Relaxed structures: Ia-3 Sc2O3(100) on Pbca HfO2(001)

1 cell of Sc2O3(100) on 2 of HfO2(001), with [010] along [010]; the film is strained by +2.4% and +1.3% in the plane and −1.6% along its normal. The learned potential PET-MAD placed the film on the substrate, for up to three pairs of terminations. DFT then relaxed up to 6 Å on each side of the interface, with the rest of the substrate held and the rest of the film rigid, and the same atoms of each slab alone.

The interface (56 Hf, 208 O and 64 Sc atoms), relaxed in r2SCAN+rVV10:
328
Lattice="0 9.9676 0 -10.074 0 0 0 0 53.76" pbc="T T F"
O -7.454 4.955 7.142
O -2.417 4.955 7.142
O -5.141 9.943 7.144
O -0.104 9.943 7.144
O -9.768 2.807 7.405
O -4.731 2.807 7.405
O -7.86 7.791 7.404
O -2.823 7.791 7.404
Hf -6.286 3.776 8.168
Hf -1.249 3.776 8.168
Hf -6.305 8.76 8.17
Hf -1.268 8.76 8.17
Hf -9.107 1.214 8.344
Hf -4.07 1.214 8.344
Hf -8.519 6.196 8.343
Hf -3.482 6.196 8.343
O -7.177 2.089 8.751
O -2.14 2.089 8.751
O -5.412 7.073 8.75
O -0.374 7.073 8.75
O -9.982 4.8 9.468
O -4.945 4.8 9.468
O -7.644 9.782 9.469
O -2.607 9.782 9.469
O -7.476 4.78 9.647
O -2.439 4.78 9.647
O -5.113 9.766 9.647
O -0.076 9.766 9.647
O -9.649 2.192 10.106
O -4.612 2.192 10.106
O -7.979 7.175 10.105
O -2.942 7.175 10.105
Hf -6.386 1.139 10.62
Hf -1.349 1.139 10.62
Hf -6.202 6.123 10.617
Hf -1.165 6.123 10.617
Hf -8.776 3.841 11.002
Hf -3.739 3.841 11.002
Hf -8.851 8.825 11.003
Hf -3.814 8.825 11.003
O -6.966 2.874 11.498
O -1.929 2.874 11.498
O -5.626 7.86 11.498
O -0.589 7.86 11.498
O -7.599 0.21 12.048
O -2.562 0.21 12.048
O -10.028 5.194 12.047
O -4.991 5.194 12.047
O -5.088 0.265 12.218
O -0.051 0.265 12.218
O -7.502 5.249 12.218
O -2.465 5.249 12.218
O -9.412 2.902 12.798
O -4.375 2.902 12.798
O -8.218 7.885 12.798
O -3.181 7.885 12.798
Hf -6.267 3.836 13.26
Hf -1.23 3.836 13.26
Hf -6.325 8.819 13.26
Hf -1.288 8.819 13.26
Hf -8.786 1.148 13.626
Hf -3.749 1.148 13.626
Hf -8.844 6.132 13.626
Hf -3.807 6.132 13.626
O -6.893 2.082 14.088
O -1.856 2.082 14.088
O -5.699 7.066 14.088
O -0.662 7.066 14.088
O -7.568 4.749 14.685
O -2.531 4.749 14.685
O -10.062 9.733 14.685
O -5.025 9.733 14.685
O -5.049 4.749 14.808
O -0.012 4.749 14.808
O -7.543 9.733 14.808
O -2.506 9.733 14.808
O -9.412 2.082 15.405
O -4.375 2.082 15.405
O -8.218 7.066 15.405
O -3.181 7.066 15.405
Hf -6.267 1.148 15.867
Hf -1.23 1.148 15.867
Hf -6.325 6.132 15.867
Hf -1.288 6.132 15.867
Hf -8.786 3.836 16.233
Hf -3.749 3.836 16.233
Hf -8.844 8.819 16.233
Hf -3.807 8.819 16.233
O -6.893 2.902 16.695
O -1.856 2.902 16.695
O -5.699 7.885 16.695
O -0.662 7.885 16.695
O -7.568 0.234 17.292
O -2.531 0.234 17.292
O -10.062 5.218 17.292
O -5.025 5.218 17.292
O -5.049 0.234 17.415
O -0.012 0.234 17.415
O -7.543 5.218 17.415
O -2.506 5.218 17.415
O -9.412 2.902 18.012
O -4.375 2.902 18.012
O -8.218 7.885 18.012
O -3.181 7.885 18.012
Hf -6.267 3.836 18.474
Hf -1.23 3.836 18.474
Hf -6.325 8.819 18.474
Hf -1.288 8.819 18.474
Hf -8.786 1.148 18.84
Hf -3.749 1.148 18.84
Hf -8.844 6.132 18.84
Hf -3.807 6.132 18.84
O -6.893 2.082 19.302
O -1.856 2.082 19.302
O -5.699 7.066 19.302
O -0.662 7.066 19.302
O -7.628 4.705 19.881
O -2.557 4.714 19.89
O -10.027 9.7 19.904
O -4.977 9.696 19.88
O -5.091 4.772 20.005
O -7.499 9.776 20.04
O -0.052 4.769 20.058
O -2.471 9.738 20.092
O -4.412 2.107 20.544
O -9.501 2.1 20.629
O -8.174 7.103 20.575
O -3.128 7.057 20.616
Hf -1.214 1.124 21.105
Hf -6.236 1.211 21.11
Hf -1.321 6.104 21.095
Hf -6.332 6.185 21.077
Hf -3.892 3.864 21.442
Hf -8.848 3.829 21.467
Hf -8.687 8.844 21.471
Hf -3.749 8.784 21.506
O -7.154 2.824 21.996
O -5.543 7.834 21.97
O -2.138 2.703 22.125
O -0.371 7.694 22.073
O -7.628 5.237 22.442
O -9.989 0.163 22.532
O -4.948 0.198 22.477
O -7.48 0.268 22.545
O -2.608 5.12 22.516
O -5.111 5.256 22.484
O -0.106 5.118 22.612
O -2.398 0.168 22.673
O -4.774 2.817 23.011
O -7.938 7.895 23.242
O -2.86 7.815 23.304
O -9.746 2.821 23.484
Hf -1.042 8.746 23.699
Hf -3.728 1.37 23.782
Hf -1.479 3.816 23.754
Hf -8.871 6.241 23.814
Hf -6.547 3.958 23.853
Hf -6.094 8.97 23.87
Hf -8.711 1.118 24.026
Hf -3.937 6.128 23.996
O -7.186 2.285 24.749
O -5.216 7.449 24.696
O -2.607 2.599 24.937
O -4.952 4.576 24.915
O -7.872 5.083 24.941
O -0.188 7.277 24.9
O -4.962 0.491 24.979
O -2.235 5.373 24.981
O -0.061 0.038 25.064
O -7.504 9.697 25.178
Sc -4.112 3.746 26.516
Sc -8.834 8.685 26.459
Sc -6.485 1.081 26.564
Sc -1.414 6.206 26.757
O -7.668 7.351 27.386
O -7.769 2.554 27.494
O -2.666 4.561 27.513
O -0.217 7.843 27.505
O -5.23 9.669 27.539
O -5.069 2.323 27.599
O -5.309 4.975 27.567
O -7.919 9.938 27.808
O -0.172 5.133 27.906
O -2.717 7.219 27.902
Sc -6.521 3.728 28.588
Sc -6.495 8.543 28.601
Sc -8.963 6.508 28.701
Sc -4.261 0.837 28.829
Sc -3.986 5.84 28.773
Sc -8.732 1.503 28.859
Sc -1.42 3.898 28.923
Sc -1.475 8.445 28.928
O -2.849 2.395 29.616
O -7.884 4.964 29.632
O -0.083 9.941 29.649
O -5.092 7.356 29.664
O -0.066 2.677 29.977
O -2.857 9.66 29.963
O -5.602 0.077 30.1
O -7.367 2.298 30.093
O -2.425 5.112 30.117
O -0.469 7.208 30.105
O -7.821 7.66 30.131
O -5.161 4.652 30.194
Sc -1.463 1.181 30.739
Sc -6.485 6.149 30.811
Sc -8.607 3.697 31.159
Sc -3.64 3.671 31.18
Sc -9.345 8.65 31.172
Sc -4.377 8.636 31.163
Sc -6.489 1.179 31.59
Sc -1.45 6.163 31.602
O -5.163 2.697 32.206
O -0.126 4.639 32.206
O -2.785 7.68 32.206
O -7.823 9.623 32.206
O -0.483 0.092 32.322
O -2.428 2.26 32.321
O -7.466 5.075 32.321
O -5.52 7.244 32.321
O -7.898 2.367 32.697
O -2.861 4.969 32.697
O -0.05 7.351 32.697
O -5.087 9.952 32.697
Sc -9.011 0.826 33.594
Sc -3.974 1.526 33.595
Sc -6.493 3.668 33.595
Sc -1.456 3.668 33.595
Sc -9.011 5.81 33.594
Sc -3.974 6.51 33.595
Sc -6.493 8.652 33.594
Sc -1.456 8.652 33.595
O -0.05 2.367 34.492
O -5.087 4.969 34.492
O -7.898 7.351 34.492
O -2.861 9.953 34.492
O -7.465 0.091 34.868
O -5.52 2.26 34.868
O -0.483 5.075 34.867
O -2.428 7.244 34.868
O -2.785 2.697 34.983
O -7.823 4.639 34.983
O -5.163 7.681 34.983
O -0.126 9.623 34.983
Sc -1.456 1.176 35.664
Sc -6.493 6.16 35.664
Sc -9.37 3.668 36.016
Sc -4.333 3.668 36.016
Sc -8.652 8.652 36.016
Sc -3.615 8.652 36.016
Sc -6.493 1.176 36.367
Sc -1.456 6.16 36.367
O -7.822 2.697 37.048
O -2.786 4.639 37.048
O -0.126 7.681 37.049
O -5.163 9.623 37.048
O -2.428 0.091 37.164
O -0.483 2.26 37.164
O -5.52 5.075 37.164
O -7.465 7.244 37.164
O -5.087 2.367 37.539
O -0.05 4.969 37.539
O -2.861 7.351 37.539
O -7.898 9.953 37.539
Sc -3.974 0.826 38.437
Sc -9.011 1.526 38.437
Sc -6.493 3.668 38.437
Sc -1.456 3.668 38.437
Sc -3.974 5.81 38.437
Sc -9.011 6.51 38.437
Sc -6.493 8.652 38.437
Sc -1.456 8.652 38.437
O -2.861 2.367 39.334
O -7.898 4.969 39.334
O -5.087 7.351 39.335
O -0.05 9.953 39.334
O -5.52 0.092 39.71
O -7.465 2.26 39.71
O -2.428 5.075 39.71
O -0.483 7.244 39.71
O -0.126 2.697 39.825
O -5.163 4.639 39.825
O -7.822 7.681 39.825
O -2.785 9.623 39.825
Sc -1.457 1.176 40.448
Sc -6.493 6.16 40.481
Sc -8.684 3.66 40.856
Sc -3.603 3.692 40.853
Sc -9.382 8.629 40.853
Sc -4.301 8.66 40.857
Sc -1.456 6.16 41.179
Sc -6.494 1.175 41.284
O -0.139 4.679 41.834
O -2.77 7.643 41.834
O -0.535 0.038 41.905
O -2.374 2.317 41.906
O -7.496 5.065 41.989
O -5.489 7.256 41.989
O -5.14 2.698 42.076
O -7.844 9.622 42.076
O -2.89 4.983 42.345
O -0.019 7.339 42.346
O -7.85 2.365 42.402
O -5.133 9.957 42.401
Sc -9.287 0.838 43.17
Sc -3.698 1.514 43.169
Sc -6.535 3.808 43.178
Sc -6.446 8.513 43.18
Sc -9.13 5.809 43.267
Sc -3.854 6.511 43.269
Sc -1.556 3.721 43.373
Sc -1.355 8.598 43.374
O -0.087 2.426 43.956
O -5.243 5.173 44.002
O -7.739 7.148 44.002
O -2.828 9.893 43.955
O -2.79 2.595 44.541
O -0.392 5.012 44.535
O -2.515 7.307 44.537
O -0.123 9.727 44.542
O -7.669 4.443 44.853
O -5.312 7.881 44.852
Sc -6.493 6.161 45.086
Sc -9.489 3.553 45.469
Sc -3.492 8.765 45.474
Sc -1.457 1.181 45.555
O -0.289 2.367 46.626
O -2.626 9.961 46.624

The strained slab of Ia-3 Sc2O3(100) alone (96 O and 64 Sc atoms), relaxed in r2SCAN+rVV10:
160
Lattice="0 9.9676 0 -10.074 0 0 0 0 34.56" pbc="T T F"
O -5.349 2.37 6.662
O -7.646 9.942 6.663
Sc -6.497 1.172 7.731
Sc -4.468 3.564 7.809
Sc -8.524 8.746 7.808
Sc -1.46 6.154 8.188
O -2.652 4.44 8.465
O -0.266 7.868 8.466
O -7.835 2.592 8.752
O -5.446 5.006 8.761
O -7.546 7.303 8.761
O -5.159 9.718 8.751
O -5.117 2.425 9.336
O -0.222 5.175 9.293
O -2.697 7.134 9.293
O -7.878 9.883 9.337
Sc -6.593 3.712 9.919
Sc -6.401 8.597 9.919
Sc -4.092 5.797 10.022
Sc -8.901 6.513 10.022
Sc -4.252 0.83 10.121
Sc -8.741 1.511 10.121
Sc -1.504 3.811 10.111
Sc -1.415 8.498 10.111
O -2.819 2.361 10.895
O -7.931 4.979 10.948
O -5.063 7.33 10.948
O -0.101 9.948 10.896
O -0.105 2.692 11.224
O -2.815 9.616 11.224
O -2.458 5.061 11.314
O -0.461 7.248 11.314
O -5.581 0.037 11.387
O -7.413 2.304 11.387
O -5.178 4.664 11.459
O -7.815 7.645 11.459
Sc -1.46 1.17 12.008
Sc -6.497 6.154 12.109
Sc -8.646 3.687 12.436
Sc -3.648 3.653 12.435
Sc -4.348 8.621 12.436
Sc -9.346 8.655 12.434
Sc -6.497 1.17 12.847
Sc -1.46 6.154 12.815
O -5.167 2.691 13.472
O -0.13 4.633 13.472
O -2.79 7.675 13.471
O -7.827 9.617 13.471
O -0.487 0.086 13.587
O -2.433 2.255 13.587
O -7.47 5.07 13.587
O -5.524 7.238 13.587
O -7.902 2.361 13.962
O -2.865 4.963 13.963
O -0.055 7.345 13.962
O -5.092 9.947 13.962
Sc -9.016 0.82 14.86
Sc -3.978 1.52 14.86
Sc -6.497 3.662 14.86
Sc -1.46 3.662 14.86
Sc -9.015 5.804 14.86
Sc -3.979 6.504 14.86
Sc -6.497 8.646 14.86
Sc -1.46 8.646 14.86
O -0.054 2.361 15.758
O -5.092 4.963 15.758
O -7.903 7.345 15.758
O -2.865 9.947 15.758
O -7.47 0.086 16.133
O -5.524 2.255 16.133
O -0.487 5.07 16.133
O -2.433 7.239 16.133
O -2.79 2.691 16.248
O -7.827 4.633 16.248
O -5.167 7.675 16.248
O -0.13 9.617 16.248
Sc -1.46 1.17 16.93
Sc -6.497 6.154 16.93
Sc -9.375 3.662 17.281
Sc -4.338 3.662 17.281
Sc -8.656 8.646 17.281
Sc -3.619 8.646 17.281
Sc -6.497 1.17 17.633
Sc -1.46 6.154 17.633
O -7.827 2.691 18.314
O -2.79 4.633 18.314
O -0.13 7.675 18.314
O -5.167 9.617 18.314
O -2.433 0.086 18.429
O -0.487 2.255 18.429
O -5.524 5.07 18.429
O -7.47 7.239 18.429
O -5.092 2.361 18.805
O -0.055 4.963 18.805
O -2.865 7.345 18.805
O -7.902 9.947 18.805
Sc -3.978 0.82 19.702
Sc -9.016 1.521 19.702
Sc -6.497 3.662 19.702
Sc -1.46 3.662 19.702
Sc -3.979 5.804 19.702
Sc -9.015 6.504 19.703
Sc -6.497 8.646 19.702
Sc -1.46 8.646 19.703
O -2.865 2.361 20.6
O -7.902 4.963 20.6
O -5.091 7.345 20.6
O -0.055 9.947 20.6
O -5.524 0.086 20.975
O -7.47 2.255 20.975
O -2.433 5.07 20.975
O -0.487 7.238 20.975
O -0.13 2.691 21.091
O -5.167 4.633 21.091
O -7.827 7.675 21.091
O -2.79 9.617 21.091
Sc -1.461 1.171 21.713
Sc -6.497 6.155 21.746
Sc -8.688 3.654 22.122
Sc -3.607 3.687 22.119
Sc -9.386 8.624 22.118
Sc -4.306 8.654 22.122
Sc -1.461 6.154 22.444
Sc -6.498 1.169 22.55
O -0.143 4.674 23.1
O -2.774 7.637 23.1
O -0.539 0.032 23.17
O -2.378 2.311 23.172
O -5.144 2.693 23.341
O -7.5 5.059 23.254
O -5.493 7.25 23.255
O -7.848 9.616 23.341
O -2.895 4.977 23.611
O -0.024 7.333 23.612
O -7.855 2.359 23.668
O -5.137 9.951 23.667
Sc -9.291 0.832 24.435
Sc -3.702 1.509 24.434
Sc -6.539 3.802 24.444
Sc -6.451 8.507 24.446
Sc -9.134 5.804 24.532
Sc -3.858 6.506 24.534
Sc -1.56 3.716 24.638
Sc -1.359 8.592 24.639
O -0.091 2.42 25.222
O -2.833 9.887 25.221
O -5.248 5.167 25.267
O -7.744 7.143 25.268
O -2.795 2.589 25.806
O -0.396 5.006 25.801
O -2.52 7.301 25.802
O -0.127 9.722 25.807
O -7.673 4.437 26.119
O -5.317 7.875 26.117
Sc -6.497 6.155 26.351
Sc -9.494 3.547 26.735
Sc -3.496 8.759 26.739
Sc -1.461 1.176 26.82
O -0.293 2.361 27.891
O -2.63 9.956 27.89

The interface (56 Hf, 208 O and 64 Sc atoms), relaxed in r2SCAN+rVV10:
328
Lattice="0 9.9676 0 -10.074 0 0 0 0 53.76" pbc="T T F"
O -7.454 4.955 7.151
O -2.417 4.955 7.151
O -5.141 9.943 7.154
O -0.104 9.943 7.154
O -9.768 2.807 7.415
O -4.731 2.807 7.415
O -7.86 7.791 7.414
O -2.823 7.791 7.414
Hf -6.286 3.776 8.178
Hf -1.249 3.776 8.178
Hf -6.305 8.76 8.18
Hf -1.268 8.76 8.18
Hf -9.107 1.214 8.354
Hf -4.07 1.214 8.354
Hf -8.519 6.196 8.353
Hf -3.482 6.196 8.353
O -7.177 2.089 8.761
O -2.14 2.089 8.761
O -5.412 7.073 8.76
O -0.374 7.073 8.76
O -9.982 4.8 9.478
O -4.945 4.8 9.478
O -7.644 9.782 9.479
O -2.607 9.782 9.479
O -7.476 4.78 9.657
O -2.439 4.78 9.657
O -5.113 9.766 9.657
O -0.076 9.766 9.657
O -9.649 2.192 10.116
O -4.612 2.192 10.116
O -7.979 7.175 10.115
O -2.942 7.175 10.115
Hf -6.386 1.139 10.63
Hf -1.349 1.139 10.63
Hf -6.202 6.123 10.627
Hf -1.165 6.123 10.627
Hf -8.776 3.841 11.012
Hf -3.739 3.841 11.012
Hf -8.851 8.825 11.012
Hf -3.814 8.825 11.012
O -6.966 2.874 11.508
O -1.929 2.874 11.508
O -5.626 7.86 11.508
O -0.589 7.86 11.508
O -7.599 0.21 12.058
O -2.562 0.21 12.058
O -10.028 5.194 12.057
O -4.991 5.194 12.057
O -5.088 0.265 12.228
O -0.051 0.265 12.228
O -7.502 5.249 12.228
O -2.465 5.249 12.228
O -9.412 2.902 12.808
O -4.375 2.902 12.808
O -8.218 7.885 12.808
O -3.181 7.885 12.808
Hf -6.267 3.836 13.27
Hf -1.23 3.836 13.27
Hf -6.325 8.819 13.27
Hf -1.288 8.819 13.27
Hf -8.786 1.148 13.636
Hf -3.749 1.148 13.636
Hf -8.844 6.132 13.636
Hf -3.807 6.132 13.636
O -6.893 2.082 14.098
O -1.856 2.082 14.098
O -5.699 7.066 14.098
O -0.662 7.066 14.098
O -7.568 4.749 14.695
O -2.531 4.749 14.695
O -10.062 9.733 14.695
O -5.025 9.733 14.695
O -5.049 4.749 14.818
O -0.012 4.749 14.818
O -7.543 9.733 14.818
O -2.506 9.733 14.818
O -9.412 2.082 15.415
O -4.375 2.082 15.415
O -8.218 7.066 15.415
O -3.181 7.066 15.415
Hf -6.267 1.148 15.877
Hf -1.23 1.148 15.877
Hf -6.325 6.132 15.877
Hf -1.288 6.132 15.877
Hf -8.786 3.836 16.243
Hf -3.749 3.836 16.243
Hf -8.844 8.819 16.243
Hf -3.807 8.819 16.243
O -6.893 2.902 16.705
O -1.856 2.902 16.705
O -5.699 7.885 16.705
O -0.662 7.885 16.705
O -7.568 0.234 17.302
O -2.531 0.234 17.302
O -10.062 5.218 17.302
O -5.025 5.218 17.302
O -5.049 0.234 17.425
O -0.012 0.234 17.425
O -7.543 5.218 17.425
O -2.506 5.218 17.425
O -9.412 2.902 18.022
O -4.375 2.902 18.022
O -8.218 7.885 18.022
O -3.181 7.885 18.022
Hf -6.267 3.836 18.484
Hf -1.23 3.836 18.484
Hf -6.325 8.819 18.484
Hf -1.288 8.819 18.484
Hf -8.786 1.148 18.85
Hf -3.749 1.148 18.85
Hf -8.844 6.132 18.85
Hf -3.807 6.132 18.85
O -6.893 2.082 19.312
O -1.856 2.082 19.312
O -5.699 7.066 19.312
O -0.662 7.066 19.312
O -7.619 4.702 19.877
O -2.582 4.717 19.889
O -10.031 9.705 19.897
O -4.986 9.705 19.909
O -7.509 9.743 20.027
O -5.094 4.791 20.093
O -0.055 4.755 20.076
O -2.475 9.759 20.067
O -9.46 2.076 20.623
O -4.411 2.106 20.628
O -8.153 7.086 20.563
O -3.117 7.111 20.619
Hf -1.21 1.142 21.099
Hf -6.266 1.151 21.101
Hf -1.304 6.132 21.095
Hf -6.341 6.189 21.139
Hf -8.876 3.818 21.486
Hf -3.875 3.861 21.492
Hf -8.721 8.819 21.452
Hf -3.748 8.855 21.498
O -7.058 2.802 21.998
O -2.045 2.809 22.01
O -0.437 7.776 21.976
O -5.42 7.781 22.056
O -7.616 5.143 22.427
O -9.987 0.177 22.529
O -7.513 0.221 22.537
O -4.993 0.273 22.537
O -2.603 5.185 22.462
O -2.435 0.224 22.626
O -0.063 5.202 22.633
O -5.144 5.208 22.671
O -7.818 7.752 23.09
O -2.873 7.885 23.322
O -9.611 2.885 23.369
O -4.592 2.971 23.381
Hf -1.427 3.812 23.718
Hf -1.028 8.777 23.696
Hf -6.563 3.763 23.79
Hf -3.654 1.315 23.948
Hf -8.732 6.193 23.884
Hf -3.837 6.259 23.89
Hf -6.161 8.965 23.881
Hf -8.782 1.059 24.077
O -7.178 2.156 24.739
O -2.159 2.327 24.727
O -0.067 7.348 24.725
O -5.159 7.425 24.829
O -7.59 5.045 24.911
O -2.386 5.325 24.897
O -4.724 0.088 25.018
O -0.208 0.07 25.035
O -7.647 9.569 25.107
Sc -9.379 8.51 26.56
Sc -4.372 8.635 26.617
Sc -7.127 1.071 26.833
Sc -2.108 5.872 26.93
O -8.538 2.405 27.356
O -0.904 7.667 27.359
O -3.361 4.452 27.453
O -6.241 4.968 27.532
O -8.311 7.188 27.454
O -5.906 9.343 27.469
O -3.197 9.875 27.543
O -3.545 7.14 27.672
O -5.895 2.05 27.947
O -8.524 9.811 27.856
O -0.801 4.886 27.978
Sc -7.161 3.616 28.54
Sc -4.777 5.547 28.604
Sc -4.672 0.719 28.836
Sc -9.493 1.39 28.842
Sc -9.658 6.317 28.777
Sc -7.185 8.389 28.805
Sc -2.141 8.55 28.798
Sc -2.222 3.65 28.868
O -0.709 9.799 29.624
O -3.533 2.217 29.688
O -8.583 4.803 29.669
O -5.747 7.17 29.65
O -0.783 2.518 29.974
O -1.178 7.103 30.024
O -8.132 2.086 30.071
O -5.848 4.445 30.136
O -3.117 4.919 30.083
O -6.215 9.849 30.059
O -8.497 7.48 30.173
O -3.448 9.479 30.197
Sc -2.118 1.025 30.818
Sc -7.134 5.941 30.819
Sc -9.303 3.515 31.158
Sc -4.324 3.515 31.189
Sc -10.048 8.474 31.181
Sc -5.016 8.462 31.178
Sc -7.154 0.996 31.542
Sc -2.135 6.001 31.537
O -5.833 2.517 32.205
O -0.796 4.459 32.205
O -3.456 7.5 32.204
O -8.493 9.443 32.204
O -3.099 2.08 32.32
O -8.136 4.896 32.32
O -6.191 7.064 32.32
O -1.153 9.879 32.32
O -8.568 2.187 32.695
O -3.531 4.789 32.696
O -0.721 7.171 32.695
O -5.758 9.773 32.695
Sc -9.682 0.646 33.593
Sc -4.644 1.346 33.593
Sc -7.163 3.488 33.593
Sc -2.126 3.488 33.593
Sc -9.682 5.63 33.593
Sc -4.645 6.33 33.593
Sc -7.163 8.472 33.593
Sc -2.126 8.472 33.593
O -0.721 2.187 34.491
O -5.758 4.789 34.49
O -8.569 7.171 34.49
O -3.531 9.773 34.49
O -6.19 2.08 34.866
O -1.153 4.896 34.866
O -3.099 7.064 34.866
O -8.136 9.879 34.866
O -3.456 2.517 34.981
O -8.493 4.459 34.981
O -5.833 7.501 34.981
O -0.796 9.443 34.981
Sc -2.126 0.996 35.662
Sc -7.163 5.98 35.662
Sc -10.041 3.488 36.014
Sc -5.004 3.488 36.014
Sc -9.322 8.472 36.014
Sc -4.285 8.472 36.014
Sc -7.163 0.996 36.366
Sc -2.126 5.98 36.366
O -8.493 2.517 37.047
O -3.456 4.459 37.047
O -0.796 7.501 37.047
O -5.833 9.443 37.047
O -1.153 2.08 37.162
O -6.19 4.896 37.162
O -8.136 7.064 37.162
O -3.099 9.879 37.162
O -5.758 2.187 37.538
O -0.721 4.789 37.538
O -3.531 7.171 37.538
O -8.568 9.773 37.538
Sc -4.644 0.646 38.435
Sc -9.682 1.346 38.435
Sc -7.163 3.488 38.435
Sc -2.126 3.488 38.435
Sc -4.645 5.63 38.435
Sc -9.681 6.33 38.435
Sc -7.163 8.472 38.435
Sc -2.126 8.472 38.435
O -3.531 2.187 39.333
O -8.568 4.789 39.333
O -5.758 7.171 39.333
O -0.721 9.773 39.333
O -8.136 2.08 39.708
O -3.099 4.896 39.708
O -1.153 7.064 39.708
O -6.19 9.879 39.708
O -0.796 2.517 39.824
O -5.833 4.459 39.824
O -8.493 7.501 39.824
O -3.456 9.443 39.824
Sc -2.137 1.002 40.483
Sc -7.149 5.959 40.505
Sc -9.315 3.487 40.846
Sc -10.059 8.45 40.842
Sc -4.958 8.446 40.837
Sc -4.289 3.498 40.862
Sc -7.127 0.98 41.216
Sc -2.184 6.05 41.189
O -0.811 4.519 41.792
O -5.837 2.495 41.892
O -3.449 7.542 41.886
O -1.152 9.865 41.914
O -3.087 2.119 41.982
O -6.164 7.042 41.962
O -8.46 9.427 42.029
O -8.119 4.83 42.059
O -0.706 7.19 42.331
O -8.524 2.149 42.4
O -3.567 4.82 42.356
O -5.714 9.74 42.364
Sc -9.835 0.591 43.107
Sc -2.127 3.613 43.187
Sc -9.772 5.691 43.184
Sc -7.041 8.312 43.168
Sc -4.526 1.23 43.252
Sc -7.17 3.377 43.273
Sc -4.462 6.451 43.447
Sc -2.115 8.426 43.506
O -0.737 2.198 43.935
O -8.448 7.01 44.001
O -3.305 0.002 44.172
O -5.688 4.816 44.367
O -0.971 4.8 44.476
O -2.972 6.985 44.457
O -6.028 2.061 44.554
O -0.646 9.562 44.583
O -3.358 2.686 44.667
O -5.955 7.484 44.651
O -8.258 4.221 44.96
Sc -7.199 6.041 45.07
Sc -1.86 1.059 45.237
Sc -4.954 3.336 45.409
Sc -0.03 3.394 45.427
O -1.033 2.235 46.588
